Relaxed structures from a DFT study of gaseous CoH2Cl; name: chlorodihydridocobalt

They can include metastable forms and fragments. An ion may have rearranged or come apart. Learned potentials proposed many of the starting structures.

The neutral form of CoH2Cl (1 Cl, 1 Co and 2 H atoms, singlet), relaxed in ωB97X-D3(BJ):
4
pbc="F F F"
Co -0.475 -0.009 -0.407
H 0.793 -0.481 -0.834
H 0.286 1.181 -0.278
Cl -0.604 -0.692 1.519

The cation of CoH2Cl (1 Cl, 1 Co and 2 H atoms, charge +1, quartet), relaxed in ωB97X-D3(BJ):
4
pbc="F F F"
Co -0.233 -0.176 0.301
H 1.04 0.295 -1.029
H 0.594 0.932 -1.002
Cl -1.401 -1.051 1.73

The anion of CoH2Cl (1 Cl, 1 Co and 2 H atoms, charge -1, quartet), relaxed in ωB97X-D3(BJ):
4
pbc="F F F"
Co 0.007 0.056 -0.172
H 0.937 -0.877 -1.164
H -0.047 1.692 -0.373
Cl -0.897 -0.87 1.709
